Relaxed structures from a DFT study of SiHMe3 adsorbed on Si(100)-(2×1), with one H on each dimer atom

They can include metastable forms and reference structures, such as a clean host or a free molecule. Learned potentials proposed many of the starting structures, and made any amorphous part.

A slab (C3H34Si57), relaxed in r2SCAN+rVV10 with the first 32 atoms held:
94
Lattice="10.8715 0 0 0 10.8715 0 0 0 31" pbc="T T F"
H 0.806 0.806 5.006
H 6.239 0.804 5
H 1.912 1.912 5.006
H 7.35 1.914 5
H 3.524 3.524 5.006
H 8.957 3.522 5
H 4.63 4.63 5.006
H 10.068 4.632 5
H 0.804 6.239 5
H 6.242 6.242 5.006
H 7.348 7.348 5.006
H 1.914 7.35 5
H 3.522 8.957 5
H 8.959 8.959 5.006
H 4.632 10.068 5
H 10.066 10.066 5.006
Si 0 0 5.928
Si 5.436 0 5.928
Si 2.718 2.718 5.928
Si 8.154 2.718 5.928
Si 0 5.436 5.928
Si 5.436 5.436 5.928
Si 2.718 8.154 5.928
Si 8.154 8.154 5.928
Si 4.077 1.359 7.287
Si 9.513 1.359 7.287
Si 1.359 4.077 7.287
Si 6.795 4.077 7.287
Si 4.077 6.795 7.287
Si 9.513 6.795 7.287
Si 1.359 9.513 7.287
Si 6.795 9.513 7.287
Si 8.131 0.023 8.644
Si 5.459 2.696 8.644
Si 10.849 2.741 8.643
Si 8.177 5.413 8.643
Si 2.695 5.46 8.645
Si 0.024 8.131 8.645
Si 5.412 8.177 8.643
Si 2.741 10.848 8.643
Si 1.358 1.358 9.916
Si 4.078 4.079 9.919
Si 6.793 6.794 9.916
Si 9.514 9.514 9.919
Si 6.795 1.36 10.083
Si 9.515 4.08 10.083
Si 1.36 6.795 10.087
Si 4.073 9.509 10.084
Si 0.003 -0.001 11.236
Si 2.717 2.718 11.23
Si 5.434 5.439 11.236
Si 8.153 8.153 11.23
Si 8.157 2.721 11.481
Si 0.001 5.437 11.488
Si 2.716 8.152 11.493
Si 5.433 10.869 11.478
Si 9.59 1.287 12.723
Si 3.999 1.431 12.717
Si 1.437 3.998 12.726
Si 6.723 4.155 12.722
Si 4.152 6.718 12.736
Si 9.433 6.872 12.726
Si 6.866 9.436 12.717
Si 1.282 9.589 12.736
Si 2.214 0.508 13.946
Si 0.509 2.21 13.947
Si 4.938 3.213 13.933
Si 3.238 4.912 13.938
Si 7.644 5.945 13.947
Si 5.944 7.65 13.946
Si 10.348 8.673 13.937
Si 8.649 10.373 13.933
H 2.603 0.141 15.339
H 0.132 2.589 15.342
H 5.311 2.836 15.329
H 2.879 5.253 15.342
H 8.024 5.568 15.341
H 5.575 8.04 15.338
H 10.69 8.312 15.341
H 8.273 10.746 15.331
H 2.466 7.894 15.617
H 1.248 5.438 16.993
H 0.003 6.688 17
Si 2.279 7.71 17.091
H 4.279 6.255 17.365
C 0.973 6.407 17.414
H 0.828 9.715 17.365
H 4.675 7.937 17.717
H 2.511 10.107 17.715
C 3.908 7.169 17.834
C 1.742 9.342 17.834
H 0.845 6.273 18.492
H 3.796 6.971 18.903
H 1.544 9.23 18.903

A slab (C3H34Si57), relaxed in r2SCAN+rVV10 with the first 32 atoms held:
94
Lattice="10.8715 0 0 0 10.8715 0 0 0 31" pbc="T T F"
H 0.806 0.806 5.006
H 6.239 0.804 5
H 1.912 1.912 5.006
H 7.35 1.914 5
H 3.524 3.524 5.006
H 8.957 3.522 5
H 4.63 4.63 5.006
H 10.068 4.632 5
H 0.804 6.239 5
H 6.242 6.242 5.006
H 7.348 7.348 5.006
H 1.914 7.35 5
H 3.522 8.957 5
H 8.959 8.959 5.006
H 4.632 10.068 5
H 10.066 10.066 5.006
Si 0 0 5.928
Si 5.436 0 5.928
Si 2.718 2.718 5.928
Si 8.154 2.718 5.928
Si 0 5.436 5.928
Si 5.436 5.436 5.928
Si 2.718 8.154 5.928
Si 8.154 8.154 5.928
Si 4.077 1.359 7.287
Si 9.513 1.359 7.287
Si 1.359 4.077 7.287
Si 6.795 4.077 7.287
Si 4.077 6.795 7.287
Si 9.513 6.795 7.287
Si 1.359 9.513 7.287
Si 6.795 9.513 7.287
Si 8.131 0.023 8.644
Si 5.459 2.696 8.643
Si 10.849 2.742 8.643
Si 8.177 5.413 8.643
Si 2.695 5.46 8.645
Si 0.024 8.131 8.644
Si 5.412 8.177 8.643
Si 2.741 10.847 8.643
Si 1.359 1.357 9.915
Si 4.078 4.079 9.918
Si 6.794 6.795 9.918
Si 9.515 9.513 9.918
Si 6.795 1.36 10.083
Si 9.515 4.08 10.083
Si 1.36 6.796 10.087
Si 4.073 9.509 10.084
Si 0.003 0 11.235
Si 2.718 2.716 11.229
Si 5.434 5.439 11.237
Si 8.155 8.153 11.23
Si 8.156 2.721 11.482
Si 0 5.438 11.488
Si 2.716 8.153 11.494
Si 5.434 10.869 11.478
Si 9.59 1.287 12.722
Si 3.999 1.431 12.718
Si 1.437 3.998 12.722
Si 6.723 4.155 12.722
Si 4.152 6.718 12.737
Si 9.435 6.874 12.729
Si 6.867 9.435 12.716
Si 1.282 9.59 12.734
Si 2.213 0.509 13.946
Si 0.508 2.212 13.945
Si 4.939 3.213 13.933
Si 3.236 4.911 13.936
Si 7.646 5.945 13.948
Si 5.945 7.65 13.945
Si 10.351 8.676 13.941
Si 8.648 10.374 13.933
H 2.598 0.141 15.34
H 0.132 2.593 15.339
H 5.312 2.835 15.33
H 2.867 5.248 15.339
H 8.025 5.568 15.342
H 5.577 8.043 15.337
H 10.702 8.319 15.345
H 8.267 10.751 15.328
H 2.54 7.895 15.646
H 1.2 5.505 16.985
H 0.054 6.841 17.108
Si 2.398 7.689 17.122
H 4.306 6.098 17.303
C 1.018 6.47 17.462
H 1.088 9.771 17.497
H 4.824 7.739 17.688
C 4.01 7.022 17.803
H 2.809 10.059 17.752
C 2.002 9.339 17.91
H 0.931 6.297 18.538
H 3.908 6.803 18.869
H 1.861 9.228 18.988

A slab (C3H34Si57), relaxed in r2SCAN+rVV10 with the first 32 atoms held:
94
Lattice="10.8715 0 0 0 10.8715 0 0 0 31" pbc="T T F"
H 0.806 0.806 5.006
H 6.239 0.804 5
H 1.912 1.912 5.006
H 7.35 1.914 5
H 3.524 3.524 5.006
H 8.957 3.522 5
H 4.63 4.63 5.006
H 10.068 4.632 5
H 0.804 6.239 5
H 6.242 6.242 5.006
H 7.348 7.348 5.006
H 1.914 7.35 5
H 3.522 8.957 5
H 8.959 8.959 5.006
H 4.632 10.068 5
H 10.066 10.066 5.006
Si 0 0 5.928
Si 5.436 0 5.928
Si 2.718 2.718 5.928
Si 8.154 2.718 5.928
Si 0 5.436 5.928
Si 5.436 5.436 5.928
Si 2.718 8.154 5.928
Si 8.154 8.154 5.928
Si 4.077 1.359 7.287
Si 9.513 1.359 7.287
Si 1.359 4.077 7.287
Si 6.795 4.077 7.287
Si 4.077 6.795 7.287
Si 9.513 6.795 7.287
Si 1.359 9.513 7.287
Si 6.795 9.513 7.287
Si 8.132 0.023 8.644
Si 5.459 2.696 8.644
Si 10.849 2.742 8.643
Si 8.177 5.413 8.643
Si 2.695 5.46 8.645
Si 0.024 8.131 8.645
Si 5.412 8.177 8.643
Si 2.741 10.847 8.643
Si 1.359 1.357 9.915
Si 4.077 4.079 9.919
Si 6.794 6.794 9.915
Si 9.514 9.513 9.919
Si 6.795 1.36 10.083
Si 9.515 4.08 10.082
Si 1.36 6.796 10.087
Si 4.073 9.508 10.083
Si 0.004 -0.001 11.235
Si 2.717 2.716 11.229
Si 5.435 5.44 11.236
Si 8.153 8.152 11.23
Si 8.157 2.722 11.48
Si 0.001 5.438 11.488
Si 2.716 8.152 11.494
Si 5.432 10.868 11.477
Si 9.59 1.288 12.72
Si 3.999 1.429 12.717
Si 1.437 3.997 12.724
Si 6.724 4.155 12.721
Si 4.153 6.719 12.736
Si 9.434 6.873 12.727
Si 6.866 9.435 12.716
Si 1.283 9.589 12.735
Si 2.213 0.508 13.947
Si 0.508 2.21 13.946
Si 4.94 3.212 13.93
Si 3.239 4.909 13.933
Si 7.646 5.945 13.947
Si 5.944 7.65 13.946
Si 10.347 8.677 13.935
Si 8.648 10.375 13.93
H 2.601 0.14 15.34
H 0.13 2.591 15.34
H 5.311 2.839 15.328
H 2.88 5.241 15.338
H 8.025 5.566 15.342
H 5.577 8.041 15.338
H 10.686 8.322 15.34
H 8.273 10.748 15.327
H 2.447 7.912 15.542
H 0.914 5.587 16.518
Si 2.236 7.658 17.003
H 4.164 6.096 17.246
C 0.864 6.402 17.243
H 10.749 6.862 17.156
H 0.87 9.703 17.368
H 4.638 7.746 17.645
C 3.833 7.014 17.736
C 1.762 9.27 17.827
H 2.564 10.008 17.759
H 0.934 5.959 18.241
H 3.699 6.794 18.798
H 1.545 9.108 18.886

A slab (C3H34Si57), relaxed in r2SCAN+rVV10 with the first 32 atoms held:
94
Lattice="10.8715 0 0 0 10.8715 0 0 0 31" pbc="T T F"
H 0.806 0.806 5.006
H 6.239 0.804 5
H 1.912 1.912 5.006
H 7.35 1.914 5
H 3.524 3.524 5.006
H 8.957 3.522 5
H 4.63 4.63 5.006
H 10.068 4.632 5
H 0.804 6.239 5
H 6.242 6.242 5.006
H 7.348 7.348 5.006
H 1.914 7.35 5
H 3.522 8.957 5
H 8.959 8.959 5.006
H 4.632 10.068 5
H 10.066 10.066 5.006
Si 0 0 5.928
Si 5.436 0 5.928
Si 2.718 2.718 5.928
Si 8.154 2.718 5.928
Si 0 5.436 5.928
Si 5.436 5.436 5.928
Si 2.718 8.154 5.928
Si 8.154 8.154 5.928
Si 4.077 1.359 7.287
Si 9.513 1.359 7.287
Si 1.359 4.077 7.287
Si 6.795 4.077 7.287
Si 4.077 6.795 7.287
Si 9.513 6.795 7.287
Si 1.359 9.513 7.287
Si 6.795 9.513 7.287
Si 8.13 0.025 8.643
Si 5.459 2.697 8.644
Si 10.847 2.742 8.643
Si 8.175 5.413 8.644
Si 2.696 5.459 8.644
Si 0.026 8.13 8.643
Si 5.413 8.176 8.644
Si 2.742 10.846 8.643
Si 1.358 1.357 9.913
Si 4.079 4.08 9.921
Si 6.792 6.793 9.921
Si 9.515 9.514 9.912
Si 6.795 1.363 10.084
Si 9.509 4.077 10.084
Si 1.362 6.795 10.085
Si 4.077 9.51 10.085
Si 0 0 11.232
Si 2.718 2.713 11.225
Si 5.433 5.439 11.248
Si 8.159 8.154 11.225
Si 5.436 0.001 11.479
Si 8.15 2.722 11.491
Si -0.001 5.436 11.479
Si 2.721 8.151 11.493
Si 9.589 1.283 12.726
Si 4 1.435 12.719
Si 1.434 3.997 12.711
Si 6.716 4.156 12.742
Si 4.152 6.72 12.75
Si 9.437 6.872 12.718
Si 6.875 9.438 12.711
Si 1.282 9.59 12.726
Si 2.212 0.509 13.941
Si 0.51 2.212 13.939
Si 3.213 4.916 13.946
Si 5.956 7.659 13.946
Si 10.363 8.66 13.941
Si 8.66 10.362 13.939
Si 4.921 3.218 13.95
Si 7.654 5.951 13.95
H 2.592 0.133 15.336
H 0.136 2.596 15.334
H 5.29 2.813 15.338
H 2.782 5.268 15.331
H 8.058 5.583 15.339
H 5.605 8.089 15.331
H 10.738 8.28 15.336
H 8.276 10.736 15.334
H 5.348 5.522 15.994
H 2.905 6.746 17.325
H 4.166 7.979 17.343
Si 5.158 5.7 17.467
H 3.671 3.726 17.699
H 7.159 7.144 17.737
C 3.866 7.018 17.765
H 5.347 3.286 18.028
H 7.563 5.455 18.044
C 4.595 4.064 18.175
C 6.799 6.22 18.196
H 3.711 7.16 18.838
H 4.405 4.149 19.248
H 6.71 6.395 19.271
